Relaxed structures: Pm-3m SrTiO3(100) on F-43m CdS(100)

5 cells of SrTiO3(100) on 4 of CdS(100), with [02-1] along [01-1]; the film is strained by −5.0% and −5.0% in the plane and +7.1% along its normal. The learned potential PET-MAD placed the film on the substrate, for up to three pairs of terminations. DFT then relaxed up to 6 Å on each side of the interface, with the rest of the substrate held and the rest of the film rigid, and the same atoms of each slab alone.

The strained slab of Pm-3m SrTiO3(100) alone (75 O, 25 Sr and 25 Ti atoms), relaxed in r2SCAN+rVV10:
125
Lattice="0 8.2902 0 -8.2902 0 0 0 0 32" pbc="T T F"
O -2.227 0.719 6.609
O -7.201 2.377 6.609
O -3.885 4.035 6.609
O -0.568 5.693 6.609
O -5.543 7.351 6.609
Sr -4.713 1.548 6.698
Sr -1.398 3.206 6.698
Sr -6.371 4.864 6.698
Sr -3.055 6.522 6.698
Sr -8.029 8.18 6.698
Ti -2.226 0.719 8.503
Ti -7.201 2.377 8.502
Ti -3.884 4.035 8.504
Ti -0.568 5.693 8.502
Ti -5.543 7.351 8.503
O -6.372 0.719 8.684
O -0.569 1.548 8.686
O -3.055 2.377 8.683
O -5.543 3.206 8.685
O -8.03 4.035 8.684
O -2.226 4.864 8.686
O -4.714 5.693 8.683
O -7.2 6.522 8.686
O -1.397 7.351 8.684
O -3.885 8.18 8.686
Sr -4.713 1.548 10.608
Sr -1.397 3.206 10.608
Sr -6.371 4.864 10.608
Sr -3.055 6.522 10.608
Sr -8.029 8.18 10.607
O -2.227 0.719 10.748
O -7.201 2.377 10.748
O -3.885 4.035 10.748
O -0.569 5.693 10.748
O -5.543 7.351 10.748
Ti -2.226 0.719 12.606
Ti -7.2 2.377 12.606
Ti -3.884 4.035 12.606
Ti -0.568 5.694 12.606
Ti -5.542 7.351 12.606
O -6.377 0.717 12.887
O -0.571 1.547 12.891
O -3.061 2.375 12.887
O -5.545 3.205 12.891
O -8.035 4.033 12.887
O -2.229 4.863 12.891
O -4.719 5.691 12.887
O -7.203 6.521 12.891
O -1.403 7.349 12.887
O -3.887 8.18 12.891
Sr -4.714 1.548 14.71
Sr -1.398 3.206 14.71
Sr -6.372 4.864 14.71
Sr -3.056 6.522 14.71
Sr -8.03 8.18 14.71
O -2.228 0.718 14.964
O -7.202 2.376 14.964
O -3.886 4.034 14.964
O -0.57 5.692 14.964
O -5.544 7.35 14.964
Ti -2.226 0.719 16.785
Ti -7.2 2.377 16.785
Ti -3.884 4.035 16.785
Ti -0.568 5.694 16.785
Ti -5.542 7.351 16.785
O -6.377 0.717 17.066
O -0.571 1.547 17.07
O -3.061 2.375 17.066
O -5.545 3.205 17.07
O -8.035 4.033 17.066
O -2.229 4.863 17.07
O -4.719 5.691 17.066
O -7.203 6.521 17.07
O -1.403 7.349 17.066
O -3.887 8.18 17.07
Sr -4.714 1.548 18.889
Sr -1.398 3.206 18.889
Sr -6.372 4.864 18.889
Sr -3.056 6.522 18.889
Sr -8.03 8.18 18.889
O -2.228 0.718 19.143
O -7.202 2.376 19.143
O -3.886 4.034 19.143
O -0.57 5.692 19.143
O -5.544 7.35 19.143
Ti -2.229 0.717 20.993
Ti -7.203 2.375 20.993
Ti -3.887 4.033 20.993
Ti -0.571 5.691 20.993
Ti -5.545 7.349 20.993
O -6.371 0.719 21.225
O -0.569 1.547 21.228
O -3.055 2.377 21.225
O -5.543 3.205 21.228
O -8.029 4.035 21.225
O -2.227 4.863 21.228
O -4.713 5.693 21.225
O -7.201 6.521 21.228
O -1.397 7.351 21.225
O -3.885 8.179 21.228
Sr -4.712 1.546 23.119
Sr -1.396 3.204 23.119
Sr -6.37 4.862 23.119
Sr -3.054 6.52 23.119
Sr -8.028 8.178 23.119
O -2.226 0.717 23.26
O -7.2 2.375 23.26
O -3.884 4.033 23.26
O -0.568 5.691 23.26
O -5.542 7.349 23.26
Ti -2.227 0.716 25.091
Ti -7.202 2.374 25.091
Ti -3.885 4.032 25.091
Ti -0.569 5.69 25.091
Ti -5.543 7.348 25.091
O -6.372 0.714 25.36
O -0.567 1.542 25.357
O -3.056 2.373 25.36
O -5.541 3.2 25.357
O -8.03 4.03 25.36
O -2.224 4.858 25.357
O -4.714 5.689 25.36
O -7.199 6.516 25.357
O -1.398 7.346 25.36
O -3.882 8.174 25.357

The interface (32 Cd, 75 O, 32 S, 25 Sr and 25 Ti atoms), relaxed in r2SCAN+rVV10:
189
Lattice="0 8.2902 0 -8.2902 0 0 0 0 60.48" pbc="T T F"
S -6.318 4.136 7.776
S -2.173 8.281 7.776
Cd -2.044 1.603 9.523
Cd -6.193 2.537 9.534
Cd -6.189 5.748 9.523
Cd -2.048 6.682 9.534
S -8.282 2.068 10.938
S -4.129 2.076 10.934
S -8.274 6.221 10.934
S -4.137 6.213 10.938
Cd -4.167 0.001 12.406
Cd -4.126 4.144 12.411
Cd -0.021 4.146 12.406
Cd -8.271 8.289 12.411
S -6.218 0 13.864
S -2.072 0 13.864
S -6.218 4.145 13.864
S -2.072 4.145 13.864
Cd -6.218 2.072 15.33
Cd -2.072 2.072 15.33
Cd -6.218 6.218 15.33
Cd -2.072 6.218 15.33
S -4.145 2.072 16.795
S 0 2.072 16.795
S -4.145 6.218 16.795
S 0 6.218 16.795
Cd -4.145 0 18.261
Cd 0 0 18.261
Cd -4.145 4.145 18.261
Cd 0 4.145 18.261
S -6.218 0 19.726
S -2.072 0 19.726
S -6.218 4.145 19.726
S -2.072 4.145 19.726
Cd -6.218 2.072 21.192
Cd -2.072 2.072 21.192
Cd -6.218 6.218 21.192
Cd -2.072 6.218 21.192
S -4.145 2.072 22.657
S 0 2.072 22.657
S -4.145 6.218 22.657
S 0 6.218 22.657
Cd -4.145 0 24.123
Cd 0 0 24.123
Cd -4.145 4.145 24.123
Cd 0 4.145 24.123
S -6.218 0 25.588
S -2.072 0 25.588
S -6.218 4.145 25.588
S -2.072 4.145 25.588
Cd -2.089 2.047 27.041
Cd -2.082 6.241 27.038
Cd -6.218 2.062 27.061
Cd -6.257 6.229 27.061
S -0.008 1.873 28.507
S -4.155 1.994 28.545
S -0.027 6.236 28.539
S -4.169 6.379 28.496
Cd -0.459 4.031 29.549
Cd -3.734 4.208 29.512
Cd -3.688 0.019 30.317
Cd -0.487 8.205 30.301
S -6.264 8.209 31.283
S -2.108 4.174 31.389
Sr -2.144 7.855 33.54
Sr -5.594 6.401 33.592
Sr -3.748 2.97 33.728
Sr -7.1 1.254 33.784
O -6.29 3.823 33.829
O -4.433 0.483 33.929
O -1.327 1.931 33.908
Sr -0.567 4.561 33.899
O -3.201 5.584 33.937
O -8.108 7.006 33.9
Ti -4.612 0.449 35.744
Ti -1.35 2.062 35.741
Ti -6.304 3.78 35.692
O -2.207 3.756 35.744
Ti -8.005 7.067 35.74
O -6.309 7.891 35.743
Ti -3.07 5.464 35.75
O -5.526 2.09 35.904
O -7.994 2.962 35.906
O -7.154 5.417 35.987
O -1.367 6.213 35.994
O -0.492 0.435 36.072
O -2.999 1.298 36.134
O -4.67 4.558 36.075
O -3.854 7.092 36.163
Sr -7.152 1.289 37.868
Sr -3.849 2.933 37.892
Sr -0.519 4.586 37.867
Sr -5.509 6.239 37.89
Sr -2.175 7.901 37.9
O -4.737 0.461 38.064
O -1.336 2.156 38.056
O -6.347 3.739 38.06
O -2.983 5.372 38.065
O -7.952 7.074 38.05
Ti -4.671 0.443 39.905
Ti -1.355 2.101 39.905
Ti -6.329 3.76 39.905
Ti -3.013 5.418 39.905
Ti -7.987 7.075 39.905
O -0.531 0.441 40.186
O -3.016 1.271 40.19
O -5.505 2.099 40.186
O -7.99 2.929 40.19
O -2.189 3.757 40.186
O -4.674 4.587 40.19
O -7.163 5.415 40.186
O -1.358 6.245 40.19
O -3.847 7.073 40.186
O -6.332 7.904 40.19
Sr -7.159 1.272 42.008
Sr -3.842 2.93 42.008
Sr -0.526 4.588 42.008
Sr -5.5 6.246 42.008
Sr -2.184 7.904 42.008
O -4.672 0.442 42.263
O -1.356 2.1 42.263
O -6.33 3.758 42.263
O -3.014 5.416 42.263
O -7.988 7.074 42.263
Ti -4.671 0.443 44.084
Ti -1.355 2.101 44.084
Ti -6.329 3.76 44.084
Ti -3.013 5.418 44.084
Ti -7.987 7.075 44.084
O -0.531 0.441 44.365
O -3.016 1.271 44.369
O -5.505 2.099 44.365
O -7.99 2.929 44.369
O -2.189 3.757 44.365
O -4.674 4.587 44.369
O -7.163 5.415 44.365
O -1.358 6.245 44.369
O -3.847 7.073 44.365
O -6.332 7.904 44.369
Sr -7.159 1.272 46.187
Sr -3.842 2.93 46.187
Sr -0.526 4.588 46.187
Sr -5.5 6.246 46.187
Sr -2.184 7.904 46.187
O -4.672 0.442 46.442
O -1.356 2.1 46.442
O -6.33 3.758 46.442
O -3.014 5.416 46.442
O -7.988 7.074 46.442
Ti -4.674 0.441 48.292
Ti -1.358 2.099 48.292
Ti -6.332 3.757 48.292
Ti -3.016 5.415 48.292
Ti -7.99 7.073 48.292
O -0.526 0.443 48.524
O -3.014 1.271 48.527
O -5.5 2.101 48.524
O -7.988 2.929 48.527
O -2.184 3.759 48.524
O -4.672 4.587 48.527
O -7.158 5.417 48.524
O -1.356 6.245 48.527
O -3.842 7.075 48.524
O -6.33 7.903 48.527
Sr -7.157 1.27 50.418
Sr -3.841 2.928 50.418
Sr -0.525 4.586 50.418
Sr -5.499 6.244 50.418
Sr -2.183 7.902 50.418
O -4.671 0.441 50.559
O -1.355 2.099 50.559
O -6.329 3.757 50.559
O -3.013 5.415 50.559
O -7.987 7.073 50.559
Ti -4.672 0.44 52.39
Ti -1.356 2.098 52.39
Ti -6.33 3.756 52.39
Ti -3.014 5.414 52.39
Ti -7.988 7.072 52.39
O -0.526 0.438 52.659
O -3.011 1.266 52.656
O -5.501 2.096 52.659
O -7.985 2.924 52.656
O -2.184 3.755 52.659
O -4.669 4.582 52.656
O -7.159 5.412 52.659
O -1.353 6.24 52.656
O -3.843 7.071 52.659
O -6.327 7.898 52.656

The interface (32 Cd, 75 O, 32 S, 25 Sr and 25 Ti atoms), relaxed in r2SCAN+rVV10:
189
Lattice="0 8.2902 0 -8.2902 0 0 0 0 56" pbc="T T F"
Cd -4.143 4.137 7.013
Cd -8.288 8.282 7.013
S -6.468 4.144 7.217
S -1.817 4.143 7.214
S -5.963 8.288 7.214
S -2.323 8.289 7.217
Cd -6.217 2.069 8.704
Cd -2.072 2.071 8.707
Cd -6.217 6.216 8.707
Cd -2.072 6.214 8.704
S -4.145 2.085 10.189
S 0.001 2.061 10.189
S -4.144 6.206 10.189
S 0 6.23 10.189
Cd -4.145 0 11.639
Cd 0 0 11.639
Cd -4.145 4.145 11.639
Cd 0 4.145 11.639
S -6.218 0 13.105
S -2.072 0 13.105
S -6.218 4.145 13.105
S -2.072 4.145 13.105
Cd -6.218 2.072 14.57
Cd -2.072 2.072 14.57
Cd -6.218 6.218 14.57
Cd -2.072 6.218 14.57
S -4.145 2.072 16.036
S 0 2.072 16.036
S -4.145 6.218 16.036
S 0 6.218 16.036
Cd -4.145 0 17.501
Cd 0 0 17.501
Cd -4.145 4.145 17.501
Cd 0 4.145 17.501
S -6.218 0 18.967
S -2.072 0 18.967
S -6.218 4.145 18.967
S -2.072 4.145 18.967
Cd -6.218 2.072 20.432
Cd -2.072 2.072 20.432
Cd -6.218 6.218 20.432
Cd -2.072 6.218 20.432
S -4.145 2.072 21.898
S 0 2.072 21.898
S -4.145 6.218 21.898
S 0 6.218 21.898
Cd -4.145 0 23.363
Cd 0 0 23.363
Cd -4.145 4.145 23.363
Cd 0 4.145 23.363
S -2.087 0.042 24.838
S -6.228 4.061 24.786
S -6.195 8.114 24.827
S -2.059 4.264 24.87
Cd -6.412 1.936 26.165
Cd -2.133 2.206 26.279
Cd -5.918 6.044 26.358
Cd -1.766 6.332 26.423
S -0.175 1.21 27.615
S -4.537 2.78 27.715
S -7.965 5.816 27.799
S -3.872 6.371 27.863
Cd -4.002 0.474 27.975
Cd -8.097 3.454 28.645
O -6.367 4.099 30.009
O -1.377 2.511 30.148
Ti -0.5 0.813 30.219
Ti -5.419 2.473 30.204
O -4.705 0.731 30.252
Ti -7.169 5.822 30.271
O -2.183 8.28 30.442
O -7.158 1.701 30.548
Ti -3.822 7.326 30.503
O -7.96 7.475 30.493
Ti -2.184 4.09 30.715
O -0.481 4.903 30.672
O -5.498 6.516 30.658
O -3.872 3.283 30.756
O -2.946 5.739 30.757
Sr -6.346 8.286 32.277
Sr -3.03 1.568 32.373
Sr -7.903 3.256 32.396
Sr -1.278 6.64 32.386
O -0.57 0.86 32.504
O -5.512 2.441 32.525
Sr -4.682 4.929 32.475
O -7.12 5.707 32.531
O -3.854 7.506 32.51
O -2.073 3.95 32.585
Ti -0.512 0.794 34.385
Ti -5.487 2.429 34.396
Ti -7.135 5.759 34.392
Ti -3.827 7.421 34.422
Ti -2.151 4.082 34.514
O -2.991 5.748 34.458
O -7.966 7.418 34.516
O -4.642 0.793 34.58
O -7.144 1.606 34.624
O -3.827 3.277 34.633
O -6.312 4.095 34.579
O -5.471 6.576 34.645
O -2.159 8.227 34.63
O -1.336 2.424 34.656
O -0.503 4.931 34.662
Sr -2.992 1.608 36.453
Sr -7.966 3.266 36.453
Sr -4.65 4.924 36.453
Sr -1.334 6.582 36.453
Sr -6.308 8.24 36.453
O -0.506 0.777 36.707
O -5.48 2.436 36.707
O -2.164 4.094 36.707
O -7.138 5.752 36.707
O -3.822 7.41 36.707
Ti -0.504 0.779 38.528
Ti -5.478 2.437 38.528
Ti -2.162 4.095 38.528
Ti -7.136 5.753 38.528
Ti -3.82 7.411 38.528
O -4.655 0.776 38.81
O -7.139 1.607 38.813
O -1.339 2.434 38.81
O -3.823 3.265 38.813
O -6.313 4.092 38.81
O -0.507 4.923 38.813
O -2.997 5.75 38.81
O -5.481 6.581 38.813
O -7.971 7.408 38.81
O -2.165 8.239 38.813
Sr -2.992 1.608 40.632
Sr -7.966 3.266 40.632
Sr -4.65 4.924 40.632
Sr -1.334 6.582 40.632
Sr -6.308 8.24 40.632
O -0.506 0.777 40.886
O -5.48 2.436 40.886
O -2.164 4.094 40.886
O -7.138 5.752 40.886
O -3.822 7.41 40.886
Ti -0.504 0.779 42.707
Ti -5.478 2.437 42.707
Ti -2.162 4.095 42.707
Ti -7.136 5.753 42.707
Ti -3.82 7.411 42.707
O -4.655 0.776 42.989
O -7.139 1.607 42.992
O -1.339 2.434 42.989
O -3.823 3.265 42.992
O -6.313 4.092 42.989
O -0.507 4.923 42.992
O -2.997 5.75 42.989
O -5.481 6.581 42.992
O -7.971 7.408 42.989
O -2.165 8.239 42.992
Sr -2.989 1.607 44.885
Sr -7.963 3.265 44.885
Sr -4.647 4.923 44.885
Sr -1.331 6.581 44.885
Sr -6.305 8.239 44.885
O -0.506 0.778 44.982
O -5.48 2.436 44.982
O -2.164 4.094 44.982
O -7.138 5.752 44.982
O -3.822 7.41 44.982
Ti -0.504 0.777 46.933
Ti -5.478 2.435 46.933
Ti -2.162 4.093 46.933
Ti -7.136 5.751 46.933
Ti -3.82 7.409 46.933
O -4.653 0.775 46.999
O -7.138 1.604 46.999
O -1.337 2.433 46.999
O -3.822 3.263 46.999
O -6.311 4.091 46.999
O -0.506 4.92 46.999
O -2.995 5.749 46.999
O -5.48 6.579 46.999
O -7.97 7.407 46.999
O -2.164 8.237 46.999
Sr -2.989 1.606 48.859
Sr -7.963 3.264 48.859
Sr -4.647 4.922 48.859
Sr -1.331 6.58 48.859
Sr -6.305 8.238 48.859
O -0.506 0.775 49.03
O -5.48 2.433 49.03
O -2.164 4.091 49.03
O -7.138 5.749 49.03
O -3.822 7.407 49.03

The strained slab of Pm-3m SrTiO3(100) alone (75 O, 25 Sr and 25 Ti atoms), relaxed in r2SCAN+rVV10:
125
Lattice="0 8.2902 0 -8.2902 0 0 0 0 32" pbc="T T F"
O -7.125 1.574 6.707
O -3.809 3.232 6.7
O -0.493 4.889 6.699
O -5.468 6.546 6.698
O -2.152 8.204 6.709
Ti -0.494 0.744 6.931
Ti -5.467 2.402 6.93
Ti -2.152 4.059 6.928
Ti -7.126 5.718 6.928
Ti -3.812 7.375 6.93
O -4.638 0.744 6.965
O -1.321 2.402 6.965
O -6.295 4.06 6.97
O -2.98 5.718 6.97
O -7.953 7.377 6.966
Sr -2.98 1.571 8.752
Sr -7.954 3.23 8.753
Sr -4.639 4.888 8.754
Sr -1.324 6.548 8.752
Sr -6.298 8.206 8.753
O -0.493 0.744 8.863
O -5.465 2.401 8.863
O -2.151 4.058 8.862
O -7.127 5.719 8.862
O -3.814 7.375 8.863
Ti -0.494 0.744 10.829
Ti -5.468 2.401 10.828
Ti -2.152 4.059 10.827
Ti -7.126 5.718 10.827
Ti -3.811 7.376 10.828
O -7.126 1.573 10.899
O -3.81 3.231 10.901
O -0.494 4.889 10.901
O -5.469 6.546 10.902
O -2.152 8.204 10.898
O -4.639 0.744 10.954
O -1.323 2.402 10.954
O -6.297 4.06 10.951
O -2.981 5.718 10.952
O -7.955 7.376 10.953
Sr -2.981 1.573 12.777
Sr -7.955 3.231 12.777
Sr -4.639 4.889 12.777
Sr -1.323 6.547 12.777
Sr -6.297 8.205 12.777
O -0.495 0.743 13.031
O -5.469 2.401 13.031
O -2.153 4.059 13.031
O -7.127 5.717 13.031
O -3.811 7.375 13.031
Ti -0.493 0.744 14.852
Ti -5.467 2.402 14.852
Ti -2.151 4.06 14.852
Ti -7.125 5.718 14.852
Ti -3.809 7.376 14.852
O -4.644 0.741 15.133
O -7.128 1.572 15.137
O -1.328 2.399 15.133
O -3.812 3.23 15.137
O -6.302 4.057 15.133
O -0.496 4.888 15.137
O -2.986 5.715 15.133
O -5.47 6.546 15.137
O -7.96 7.373 15.133
O -2.154 8.204 15.137
Sr -2.981 1.573 16.956
Sr -7.955 3.231 16.956
Sr -4.639 4.889 16.956
Sr -1.323 6.547 16.956
Sr -6.297 8.205 16.956
O -0.495 0.743 17.21
O -5.469 2.401 17.21
O -2.153 4.059 17.21
O -7.127 5.717 17.21
O -3.811 7.375 17.21
Ti -0.493 0.744 19.031
Ti -5.467 2.402 19.031
Ti -2.151 4.06 19.031
Ti -7.125 5.718 19.031
Ti -3.809 7.376 19.031
O -4.644 0.741 19.312
O -7.128 1.572 19.316
O -1.328 2.399 19.312
O -3.812 3.23 19.316
O -6.302 4.057 19.312
O -0.496 4.888 19.316
O -2.986 5.715 19.312
O -5.47 6.546 19.316
O -7.96 7.373 19.312
O -2.154 8.204 19.316
Sr -2.978 1.572 21.209
Sr -7.952 3.23 21.209
Sr -4.636 4.888 21.209
Sr -1.32 6.546 21.209
Sr -6.294 8.204 21.209
O -0.495 0.743 21.306
O -5.469 2.401 21.306
O -2.153 4.059 21.306
O -7.127 5.717 21.306
O -3.811 7.375 21.306
O -4.643 0.74 23.322
Ti -0.493 0.742 23.257
O -7.127 1.569 23.323
Ti -5.467 2.4 23.257
O -1.327 2.398 23.322
O -3.811 3.228 23.323
O -6.301 4.056 23.322
Ti -2.151 4.058 23.257
O -0.495 4.886 23.323
Ti -7.125 5.716 23.257
O -2.985 5.714 23.322
O -5.469 6.543 23.323
O -7.959 7.372 23.322
Ti -3.809 7.374 23.257
O -2.153 8.202 23.323
Sr -2.978 1.571 25.183
Sr -7.952 3.229 25.183
Sr -4.636 4.887 25.183
Sr -1.32 6.545 25.183
Sr -6.295 8.203 25.183
O -0.495 0.74 25.354
O -5.47 2.398 25.354
O -2.154 4.056 25.354
O -7.128 5.714 25.354
O -3.812 7.372 25.354
